Relaxed structures from a DFT study of Ca on Al's site at the I1 stacking fault on (0001) in AlN (P63mc)

They can include metastable forms and reference structures, such as a clean host or a free molecule. Learned potentials proposed many of the starting structures, and made any amorphous part.

A guest at one site (Al131CaN132, charge -1), relaxed in r2SCAN:
264
Lattice="9.3213 -5.3817 0 0 10.7633 0 -1.5536 0.8969 27.4203" pbc="T T T"
N 4.66 -2.69 1.868
N 7.769 -2.691 1.87
N 0.001 0.001 1.87
N 3.107 0.001 1.869
N 6.214 0.001 1.868
N 1.554 2.69 1.87
N 4.66 2.69 1.87
N 7.769 2.692 1.868
N 0 5.381 1.868
N 3.108 5.381 1.868
N 6.216 5.383 1.868
N 1.554 8.074 1.87
Al 7.77 -4.485 2.467
Al 3.108 -1.792 2.467
Al 6.215 -1.793 2.462
Al 1.554 0.897 2.469
Al 4.66 0.897 2.467
Al 7.768 0.897 2.463
Al 0.002 3.587 2.467
Al 3.106 3.587 2.467
Al 6.215 3.588 2.462
Al 1.554 6.279 2.462
Al 4.661 6.279 2.463
Al 0.001 8.971 2.467
N 7.77 -4.486 4.359
N 3.108 -1.791 4.359
N 6.215 -1.793 4.351
N 1.554 0.897 4.36
N 4.659 0.896 4.359
N 7.768 0.897 4.353
N 0.003 3.587 4.359
N 3.105 3.587 4.359
N 6.215 3.588 4.351
N 1.554 6.279 4.351
N 4.661 6.279 4.353
N 0 8.972 4.359
Al 4.663 -2.691 4.954
Al 7.767 -2.69 4.953
Al 0.003 0.002 4.967
Al 3.105 0.002 4.967
Al 6.216 -0.001 4.954
Al 1.554 2.688 4.967
Al 4.663 2.692 4.953
Al 7.766 2.691 4.954
Al 0.001 5.384 4.954
Al 3.107 5.384 4.954
Al 6.214 5.38 4.954
Al 1.554 8.071 4.953
N 4.665 -2.692 6.841
N 7.764 -2.688 6.839
N 6.218 -0.002 6.841
N 4.666 2.694 6.839
N 7.764 2.69 6.841
N 0.001 5.386 6.841
N 3.107 5.386 6.841
N 6.212 5.379 6.841
N 1.554 8.068 6.839
N 0.004 0.002 6.861
N 3.104 0.002 6.861
N 1.554 2.687 6.861
Al 7.76 -4.48 7.442
Al 4.669 0.902 7.442
Al 7.768 0.897 7.449
Al -0.007 3.593 7.442
Al 3.115 3.593 7.442
Al 4.661 6.279 7.449
Al 0 8.961 7.442
Al 3.108 8.961 7.442
Al 6.213 -1.793 7.453
Al 1.554 0.897 7.493
Al 6.216 3.589 7.453
Al 1.554 6.278 7.453
N 6.211 -1.791 9.346
N 4.684 0.908 9.32
N 7.768 0.897 9.336
N -0.021 3.603 9.32
N 3.129 3.603 9.32
N 6.218 3.59 9.346
N 1.554 6.275 9.346
N 4.661 6.279 9.336
N 7.745 6.29 9.32
N -0.001 8.944 9.32
N 3.11 8.944 9.32
N 1.554 0.897 9.408
Al 7.769 -2.691 9.942
Al 3.157 -0.028 9.936
Al 1.554 2.748 9.936
Al 4.66 2.691 9.942
Al 1.554 8.074 9.942
Al -0.049 10.735 9.936
Al 6.221 0.001 9.951
Al 7.766 2.685 9.951
Al -0.003 5.388 9.951
Al 3.112 5.388 9.951
Al 6.208 5.383 9.951
Al 4.664 8.067 9.951
N 7.778 -2.696 11.844
N 3.36 -0.145 11.755
N 6.268 -0.012 11.847
N 4.652 2.686 11.844
N 7.731 2.652 11.847
N 1.554 2.982 11.755
N -0.015 5.434 11.847
N 3.123 5.434 11.847
N 6.162 5.369 11.847
N 4.699 8.033 11.847
N 1.554 8.084 11.844
N -0.251 10.618 11.755
Al 6.224 -1.799 12.436
Ca 1.554 0.897 12.434
Al 4.712 0.876 12.429
Al -0.006 3.643 12.429
Al 3.115 3.643 12.429
Al 6.206 3.583 12.436
Al 1.554 6.29 12.436
Al 7.717 6.257 12.429
Al -0.044 8.936 12.429
Al 3.152 8.936 12.429
Al 7.768 0.897 12.454
Al 4.661 6.279 12.454
N 7.764 -4.479 14.362
N 6.211 -1.791 14.36
N 4.665 0.903 14.362
N 7.768 0.897 14.371
N -0.006 3.589 14.362
N 3.115 3.589 14.362
N 6.218 3.59 14.36
N 1.554 6.275 14.36
N 4.661 6.279 14.371
N 0.003 8.963 14.362
N 3.105 8.963 14.362
N 1.554 0.897 14.692
Al 6.213 -3.584 14.962
Al 4.654 -0.892 14.956
Al 7.765 -0.896 14.962
Al -0.015 1.803 15.018
Al 3.124 1.804 15.018
Al 6.216 1.797 14.962
Al 1.554 4.477 14.956
Al 4.665 4.485 14.962
Al 7.775 4.489 14.956
Al 0.002 7.173 14.962
Al 3.106 7.173 14.962
Al 1.554 9.848 15.018
N 6.208 -3.585 16.867
N 4.659 -0.895 16.867
N 7.763 -0.892 16.867
N -0.038 1.817 16.917
N 3.147 1.817 16.917
N 6.221 1.797 16.867
N 1.554 4.483 16.867
N 4.666 4.489 16.867
N 7.77 4.486 16.867
N -0.001 7.169 16.867
N 3.109 7.169 16.867
N 1.554 9.822 16.917
Al 6.213 -1.793 17.448
Al 1.554 0.897 17.378
Al 7.768 0.897 17.449
Al 6.216 3.589 17.448
Al 1.554 6.277 17.448
Al 4.661 6.279 17.449
Al 4.674 0.897 17.465
Al -0.006 3.6 17.465
Al 3.114 3.6 17.465
Al 7.755 6.279 17.465
Al -0.006 8.959 17.465
Al 3.114 8.959 17.465
N 1.554 0.897 19.325
N 3.116 -1.799 19.364
N 6.217 -1.795 19.353
N 4.67 0.893 19.364
N 7.768 0.897 19.354
N 0 3.598 19.364
N 3.108 3.598 19.364
N 6.213 3.587 19.353
N 1.554 6.281 19.353
N 4.661 6.279 19.354
N 7.76 6.274 19.364
N -0.008 8.965 19.364
Al 6.213 -3.587 19.94
Al 1.554 -0.891 19.917
Al 4.665 -0.899 19.942
Al 7.767 -0.895 19.94
Al 0.006 1.791 19.917
Al 3.103 1.791 19.917
Al 6.217 1.795 19.94
Al 1.554 4.489 19.942
Al 4.663 4.487 19.94
Al 7.765 4.483 19.942
Al 0 7.174 19.94
Al 3.108 7.174 19.94
N 6.213 -3.586 21.84
N 1.554 -0.896 21.827
N 4.663 -0.897 21.841
N 7.766 -0.896 21.84
N 0.001 1.794 21.827
N 3.107 1.794 21.827
N 6.216 1.796 21.84
N 1.554 4.487 21.841
N 4.663 4.486 21.84
N 7.767 4.484 21.841
N 0.001 7.174 21.84
N 3.107 7.174 21.84
Al 7.77 -4.483 22.417
Al 3.105 -1.793 22.417
Al 6.214 -1.793 22.425
Al 1.554 0.897 22.413
Al 4.659 0.899 22.417
Al 7.768 0.897 22.425
Al 0 3.586 22.417
Al 3.108 3.586 22.417
Al 6.215 3.588 22.425
Al 1.554 6.279 22.425
Al 4.661 6.279 22.425
Al 0.003 8.971 22.417
N 7.769 -4.484 24.318
N 3.107 -1.793 24.318
N 6.215 -1.794 24.322
N 1.554 0.897 24.315
N 4.661 0.898 24.318
N 7.768 0.897 24.322
N 0 3.587 24.318
N 3.108 3.587 24.318
N 6.215 3.588 24.323
N 1.554 6.279 24.323
N 4.661 6.279 24.322
N 0.001 8.97 24.318
Al 6.216 -3.588 24.908
Al 1.554 -0.896 24.905
Al 4.66 -0.896 24.906
Al 7.769 -0.897 24.908
Al 0.001 1.794 24.906
Al 3.107 1.794 24.905
Al 6.214 1.794 24.908
Al 1.554 4.484 24.906
Al 4.66 4.484 24.908
Al 7.769 4.486 24.906
Al 0.001 7.177 24.908
Al 3.108 7.177 24.908
N 6.216 -3.588 26.804
N 1.554 -0.896 26.802
N 4.661 -0.897 26.804
N 7.769 -0.897 26.804
N 0.001 1.794 26.803
N 3.107 1.794 26.802
N 6.214 1.794 26.804
N 1.554 4.484 26.803
N 4.66 4.485 26.805
N 7.769 4.486 26.803
N 0 7.177 26.805
N 3.108 7.176 26.804
Al 3.107 -1.793 27.395
Al 6.215 -1.794 27.396
Al -1.552 0.897 27.396
Al 1.554 0.898 27.396
Al 4.66 0.898 27.395
Al 7.768 0.897 27.395
Al 0.001 3.587 27.396
Al 3.107 3.587 27.396
Al 6.215 3.588 27.395
Al 1.554 6.278 27.395
Al 4.662 6.279 27.395
Al 0.001 8.971 27.396

A guest at one site (Al131CaN132, charge -1), relaxed in r2SCAN:
264
Lattice="9.3213 -5.3817 0 0 10.7633 0 -1.5536 0.8969 27.4203" pbc="T T T"
N 4.661 -2.691 1.875
N 7.769 -2.692 1.873
N 0.001 0 1.873
N 3.107 0 1.873
N 6.214 0 1.875
N 1.554 2.69 1.873
N 4.661 2.69 1.873
N 7.769 2.691 1.875
N 0.001 5.38 1.875
N 3.108 5.381 1.875
N 6.215 5.382 1.875
N 1.554 8.073 1.873
Al 7.769 -4.485 2.466
Al 3.107 -1.794 2.465
Al 6.215 -1.795 2.465
Al 1.554 0.897 2.466
Al 4.661 0.896 2.465
Al 7.769 0.896 2.466
Al 0.001 3.587 2.466
Al 3.107 3.587 2.465
Al 6.215 3.587 2.465
Al 1.554 6.278 2.465
Al 4.661 6.278 2.466
Al 0.001 8.97 2.465
N 7.769 -4.485 4.361
N 3.108 -1.794 4.359
N 6.216 -1.795 4.358
N 1.554 0.896 4.361
N 4.661 0.896 4.359
N 7.769 0.897 4.36
N 0.001 3.587 4.361
N 3.107 3.587 4.358
N 6.214 3.588 4.359
N 1.554 6.279 4.359
N 4.661 6.278 4.36
N 0.001 8.97 4.358
Al 4.662 -2.691 4.954
Al 7.769 -2.691 4.957
Al 0.001 0 4.957
Al 3.108 0 4.957
Al 6.215 -0.001 4.954
Al 1.554 2.69 4.957
Al 4.66 2.69 4.954
Al 7.769 2.691 4.954
Al 0.001 5.381 4.957
Al 3.107 5.38 4.954
Al 6.215 5.381 4.957
Al 1.554 8.073 4.954
N 4.663 -2.691 6.844
N 7.769 -2.691 6.849
N 0.001 0 6.849
N 3.109 -0.001 6.849
N 6.216 -0.002 6.844
N 1.554 2.69 6.849
N 4.659 2.69 6.844
N 7.769 2.692 6.844
N 0.001 5.382 6.849
N 3.107 5.38 6.844
N 6.214 5.381 6.849
N 1.553 8.074 6.844
Al 7.768 -4.485 7.45
Al 6.215 -1.795 7.45
Al 4.665 0.897 7.445
Al 7.766 0.899 7.445
Al 0.001 3.588 7.45
Al 3.107 3.587 7.45
Al 6.214 3.584 7.445
Al 1.556 6.281 7.445
Al 4.658 6.279 7.444
Al 0.001 8.969 7.45
Al 3.109 8.966 7.445
Al 1.554 0.896 7.45
N 6.216 -1.795 9.34
N 1.557 0.895 9.34
N 4.67 0.897 9.331
N 7.764 0.904 9.331
N 0.001 3.591 9.34
N 3.107 3.587 9.34
N 6.211 3.579 9.331
N 1.559 6.286 9.331
N 4.652 6.279 9.331
N 7.765 6.276 9.34
N 0.001 8.97 9.34
N 3.112 8.961 9.331
Al 7.77 -2.692 9.948
Al 0.001 0.001 9.948
Al 3.121 -0.008 9.923
Al 6.22 -0.001 9.945
Al 1.553 2.69 9.948
Al 4.658 2.686 9.946
Al 7.766 2.695 9.945
Al 0.001 5.397 9.923
Al 3.103 5.381 9.945
Al 6.201 5.373 9.923
Al 1.556 8.077 9.946
Al 4.664 8.068 9.945
N 7.775 -2.695 11.836
N 0.001 0.007 11.836
N 3.147 -0.023 11.793
N 6.231 -0.005 11.839
N 1.548 2.687 11.836
N 4.649 2.679 11.839
N 7.764 2.707 11.839
N 0.001 5.427 11.793
N 3.092 5.377 11.839
N 6.175 5.358 11.793
N 1.559 8.088 11.839
N 4.673 8.06 11.839
Al 3.125 -1.797 12.441
Al 6.229 -1.803 12.449
Al 1.598 0.871 12.417
Al 4.672 0.883 12.441
Al 7.775 0.913 12.441
Al 0.001 3.638 12.417
Al 3.094 3.579 12.449
Al 6.198 3.585 12.441
Al 1.547 6.294 12.441
Al 4.651 6.264 12.441
Al 7.724 6.253 12.417
Al 0.001 8.985 12.449
N 1.79 0.761 14.25
N 0.001 3.859 14.25
N 7.533 6.142 14.25
N 4.713 0.877 14.35
N 7.76 0.951 14.35
N 6.172 3.553 14.35
N 1.563 6.333 14.35
N 4.61 6.258 14.35
N 3.151 8.934 14.35
N 6.23 -1.803 14.361
N 3.093 3.579 14.361
N 0.001 8.986 14.361
Al 1.605 -0.92 14.941
Al 7.774 -0.842 14.941
Al 3.153 1.761 14.941
Al 1.548 4.54 14.941
Al 7.717 4.461 14.941
Al 6.169 7.142 14.941
Al 4.678 -0.907 14.956
Ca 0.001 1.793 14.977
Al 6.215 1.793 14.962
Al 4.645 4.475 14.956
Al 0.001 7.194 14.956
Al 3.108 7.175 14.962
N 1.561 -0.896 16.861
N 4.666 -0.9 16.864
N 7.773 -0.892 16.861
N 3.11 1.786 16.861
N 6.215 1.793 16.868
N 1.549 4.49 16.861
N 4.656 4.481 16.864
N 7.761 4.486 16.861
N 0.001 7.181 16.864
N 3.108 7.175 16.868
N 6.213 7.168 16.861
N 0.001 1.793 17.209
Al 3.111 -1.795 17.45
Al 6.224 -1.8 17.442
Al 4.664 0.894 17.45
Al 7.769 0.9 17.45
Al 3.098 3.582 17.442
Al 6.211 3.587 17.45
Al 1.553 6.281 17.45
Al 4.659 6.276 17.45
Al 0.001 8.98 17.442
Al 1.573 0.886 17.516
Al 0.001 3.609 17.516
Al 7.75 6.267 17.516
N 6.218 -1.796 19.355
N 1.595 0.873 19.413
N 4.668 0.895 19.356
N 7.767 0.903 19.356
N 0.001 3.634 19.413
N 3.104 3.585 19.355
N 6.21 3.583 19.356
N 1.556 6.285 19.356
N 4.655 6.276 19.356
N 7.728 6.255 19.413
N 0.001 8.973 19.355
N 3.113 8.964 19.356
Al 4.663 -0.899 19.937
Al 0.001 1.793 19.868
Al 6.215 1.793 19.939
Al 4.659 4.483 19.937
Al 0.001 7.178 19.937
Al 3.108 7.175 19.939
Al 7.76 -0.885 19.957
Al 3.122 1.794 19.957
Al 1.562 4.497 19.957
Al 7.762 4.471 19.957
Al 6.2 7.176 19.957
Al 1.561 9.853 19.957
N 4.659 -0.896 21.842
N 0.001 1.793 21.816
N 6.215 1.793 21.844
N 4.663 4.485 21.842
N 0.001 7.173 21.842
N 3.108 7.175 21.844
N 6.206 -3.583 21.856
N 7.759 -0.892 21.856
N 3.117 1.799 21.856
N 1.563 4.49 21.856
N 7.768 4.474 21.856
N 1.554 9.855 21.856
Al 7.773 -4.482 22.407
Al 3.11 -1.796 22.43
Al 6.211 -1.792 22.433
Al 1.549 0.899 22.407
Al 4.664 0.896 22.43
Al 7.768 0.899 22.43
Al 0.001 3.581 22.407
Al 3.112 3.59 22.433
Al 6.213 3.586 22.43
Al 1.555 6.281 22.43
Al 4.659 6.277 22.43
Al 0.001 8.964 22.433
N 7.769 -4.485 24.318
N 3.11 -1.795 24.331
N 6.213 -1.793 24.332
N 1.554 0.897 24.318
N 4.663 0.895 24.331
N 7.769 0.899 24.331
N 0.001 3.587 24.318
N 3.109 3.588 24.332
N 6.213 3.586 24.331
N 1.554 6.281 24.331
N 4.659 6.277 24.331
N 0.001 8.967 24.332
Al 6.217 -3.59 24.908
Al 1.555 -0.895 24.908
Al 4.662 -0.898 24.916
Al 7.771 -0.898 24.908
Al 0.001 1.793 24.903
Al 3.106 1.792 24.908
Al 6.215 1.793 24.915
Al 1.552 4.483 24.908
Al 4.661 4.484 24.916
Al 7.768 4.487 24.908
Al 0.001 7.175 24.916
Al 3.108 7.175 24.915
N 6.215 -3.589 26.808
N 1.554 -0.897 26.808
N 4.661 -0.897 26.814
N 7.769 -0.898 26.808
N 0.001 1.793 26.805
N 3.107 1.793 26.808
N 6.215 1.793 26.813
N 1.553 4.484 26.808
N 4.661 4.484 26.813
N 7.768 4.485 26.808
N 0.001 7.175 26.813
N 3.108 7.175 26.813
Al 3.107 -1.794 27.399
Al 6.216 -1.795 27.397
Al -1.552 0.897 27.396
Al 1.553 0.897 27.396
Al 4.66 0.897 27.399
Al 0 3.586 27.396
Al 3.107 3.587 27.396
Al 6.216 3.588 27.399
Al -1.553 6.277 27.399
Al 1.554 6.277 27.399
Al 4.662 6.279 27.399
Al 0.001 8.97 27.396

A guest at one site (Al131CaN132, charge -1), relaxed in r2SCAN:
264
Lattice="9.3213 -5.3817 0 0 10.7633 0 -1.5536 0.8969 27.4203" pbc="T T T"
N 4.661 -2.691 1.863
N 7.769 -2.689 1.869
N 0.002 0.001 1.869
N 3.105 0.001 1.869
N 6.214 0 1.86
N 1.554 2.691 1.87
N 4.659 2.692 1.869
N 7.768 2.691 1.863
N -0.001 5.379 1.869
N 3.108 5.379 1.869
N 6.214 5.381 1.86
N 1.554 8.073 1.86
Al 6.213 -1.792 2.464
Al 1.554 0.9 2.477
Al 4.663 0.896 2.463
Al 7.765 0.897 2.464
Al 0.003 3.586 2.477
Al 3.104 3.586 2.477
Al 6.216 3.59 2.464
Al 1.554 6.281 2.463
Al 4.663 6.279 2.464
Al 7.766 6.277 2.463
Al 0.001 8.967 2.464
Al 3.106 8.967 2.464
N 4.666 0.894 4.347
N 1.553 6.284 4.347
N 7.763 6.276 4.347
N 6.21 -1.791 4.35
N 1.553 0.901 4.371
N 7.763 0.898 4.35
N 0.003 3.586 4.371
N 3.104 3.586 4.371
N 6.218 3.591 4.351
N 4.665 6.28 4.35
N 0.001 8.965 4.35
N 3.106 8.964 4.351
Al 4.661 -2.691 4.96
Al 7.758 -2.696 4.951
Al 3.116 -0.006 4.951
Al 6.215 -0.001 4.964
Al 1.553 2.691 5.002
Al 4.67 2.686 4.951
Al 7.768 2.691 4.96
Al 0 5.392 4.951
Al 3.107 5.392 4.951
Al 6.213 5.381 4.964
Al 1.553 8.074 4.964
Al -0.009 10.758 4.951
N 4.661 -2.691 6.846
N 7.742 -2.703 6.826
N 3.13 -0.016 6.826
N 4.686 2.679 6.826
N 7.768 2.691 6.846
N -0.002 5.41 6.826
N 3.109 5.41 6.826
N -0.023 10.747 6.826
N 6.217 -0.002 6.857
N 1.553 2.691 6.917
N 6.211 5.38 6.857
N 1.553 8.076 6.857
Al 1.554 0.835 7.437
Al -0.054 3.619 7.437
Al 3.161 3.619 7.437
Al 7.77 -4.483 7.454
Al 6.207 -1.795 7.462
Al 4.658 0.898 7.454
Al 7.765 0.903 7.462
Al 6.221 3.587 7.462
Al 1.553 6.276 7.454
Al 4.664 6.285 7.462
Al -0.004 8.964 7.462
Al 3.111 8.964 7.462
N 1.554 0.595 9.252
N -0.262 3.739 9.252
N 3.369 3.739 9.252
N 7.782 -4.476 9.358
N 6.158 -1.779 9.358
N 4.646 0.905 9.358
N 7.727 0.938 9.358
N 6.27 3.602 9.358
N 1.554 6.262 9.358
N 4.701 6.32 9.358
N -0.015 8.914 9.358
N 3.122 8.914 9.358
Al 7.717 -2.662 9.94
Al 3.107 -0.059 9.94
Al 6.201 0.007 9.945
Ca 1.554 2.691 9.881
Al 4.711 2.72 9.94
Al -0.051 5.411 9.94
Al 3.158 5.411 9.94
Al 6.227 5.389 9.945
Al 1.554 8.058 9.945
Al 0 10.705 9.94
Al 4.661 -2.691 9.966
Al 7.768 2.691 9.966
N 4.661 -2.691 11.871
N 7.763 -2.684 11.859
N 3.104 -0.007 11.859
N 6.209 0.003 11.855
N 4.665 2.697 11.859
N 7.768 2.691 11.871
N -0.008 5.382 11.859
N 3.115 5.382 11.859
N 6.22 5.385 11.855
N 1.554 8.066 11.855
N 0.003 10.756 11.859
N 1.554 2.691 12.112
Al 7.776 -4.48 12.434
Al 6.213 -1.789 12.447
Al 4.653 0.902 12.434
Al 7.763 0.895 12.447
Al 6.216 3.593 12.447
Al 1.554 6.269 12.434
Al 4.666 6.277 12.447
Al 0.004 8.966 12.447
Al 3.103 8.966 12.447
Al 1.554 0.893 12.493
Al -0.003 3.59 12.493
Al 3.111 3.59 12.493
N 7.773 -4.482 14.361
N 6.209 -1.788 14.367
N 1.554 0.87 14.415
N 4.656 0.9 14.361
N 7.76 0.898 14.367
N -0.023 3.601 14.415
N 3.131 3.601 14.415
N 6.219 3.593 14.367
N 1.554 6.273 14.361
N 4.668 6.28 14.367
N 0.003 8.962 14.367
N 3.105 8.962 14.367
Al 6.22 -3.583 14.957
Al 4.654 -0.895 14.957
Al 7.754 -0.889 14.978
Al 0.003 1.795 14.969
Al 3.104 1.795 14.969
Al 6.209 1.798 14.957
Al 1.554 4.481 14.969
Al 4.675 4.493 14.978
Al 7.774 4.487 14.957
Al -0.001 7.169 14.957
Al 3.109 7.169 14.957
Al 1.554 9.85 14.978
N 6.216 -3.585 16.863
N 4.658 -0.897 16.863
N 7.759 -0.892 16.878
N -0.002 1.793 16.873
N 3.109 1.793 16.873
N 6.213 1.796 16.863
N 1.554 4.487 16.873
N 4.67 4.49 16.878
N 7.771 4.485 16.863
N -0.001 7.173 16.863
N 3.109 7.173 16.863
N 1.554 9.855 16.878
Al 7.768 -4.485 17.447
Al 6.21 -1.793 17.449
Al 1.554 0.893 17.444
Al 4.661 0.897 17.447
Al 7.765 0.9 17.449
Al -0.003 3.589 17.444
Al 3.11 3.589 17.444
Al 6.219 3.589 17.449
Al 1.554 6.278 17.447
Al 4.664 6.282 17.449
Al -0.001 8.965 17.449
Al 3.109 8.965 17.449
N 3.109 -1.795 19.35
N 6.212 -1.795 19.35
N 1.554 0.896 19.347
N 4.662 0.896 19.349
N 7.768 0.899 19.35
N -0.001 3.588 19.347
N 3.108 3.588 19.347
N 6.216 3.587 19.35
N 1.554 6.28 19.349
N 4.661 6.28 19.35
N 7.766 6.277 19.349
N -0.001 8.968 19.35
Al 6.214 -3.588 19.934
Al 1.554 -0.898 19.93
Al 4.661 -0.897 19.934
Al 7.767 -0.897 19.93
Al 0 1.794 19.929
Al 3.107 1.794 19.929
Al 6.214 1.794 19.934
Al 1.554 4.484 19.929
Al 4.661 4.485 19.93
Al 7.768 4.485 19.934
Al 0 7.175 19.934
Al 3.107 7.175 19.934
N 6.215 -3.588 21.832
N 1.554 -0.898 21.83
N 4.661 -0.897 21.832
N 7.768 -0.897 21.829
N 0 1.794 21.829
N 3.107 1.794 21.829
N 6.214 1.794 21.832
N 1.554 4.485 21.829
N 4.661 4.485 21.83
N 7.768 4.485 21.832
N 0 7.175 21.832
N 3.107 7.175 21.832
Al 7.769 -4.484 22.419
Al 3.107 -1.794 22.419
Al 6.215 -1.794 22.419
Al 1.554 0.897 22.417
Al 4.66 0.897 22.419
Al 7.768 0.896 22.419
Al 0 3.588 22.417
Al 3.107 3.588 22.417
Al 6.214 3.588 22.419
Al 1.554 6.278 22.419
Al 4.661 6.278 22.419
Al 0.001 8.969 22.419
N 7.768 -4.484 24.314
N 3.107 -1.794 24.314
N 6.215 -1.794 24.314
N 1.553 0.897 24.313
N 4.66 0.897 24.315
N 7.768 0.896 24.314
N 0 3.588 24.313
N 3.107 3.588 24.313
N 6.214 3.588 24.314
N 1.553 6.278 24.314
N 4.661 6.278 24.315
N 0 8.969 24.315
Al 6.215 -3.588 24.907
Al 1.554 -0.896 24.906
Al 4.661 -0.897 24.906
Al 7.768 -0.897 24.907
Al 0 1.794 24.907
Al 3.106 1.794 24.906
Al 6.215 1.794 24.906
Al 1.553 4.484 24.907
Al 4.66 4.484 24.906
Al 7.768 4.485 24.906
Al 0 7.175 24.907
Al 3.107 7.175 24.906
N 6.215 -3.587 26.801
N 1.554 -0.896 26.799
N 4.662 -0.898 26.799
N 7.769 -0.898 26.8
N 0 1.795 26.8
N 3.106 1.794 26.8
N 6.215 1.793 26.799
N 1.553 4.484 26.8
N 4.66 4.484 26.799
N 7.768 4.486 26.799
N 0 7.174 26.801
N 3.106 7.175 26.799
Al 3.107 -1.794 27.394
Al 6.215 -1.793 27.398
Al -1.552 0.897 27.398
Al 1.552 0.897 27.398
Al 4.661 0.897 27.393
Al 7.768 0.895 27.398
Al 0 3.588 27.399
Al 3.106 3.588 27.398
Al 6.214 3.588 27.394
Al 1.554 6.277 27.398
Al 4.66 6.278 27.393
Al 0 8.97 27.393
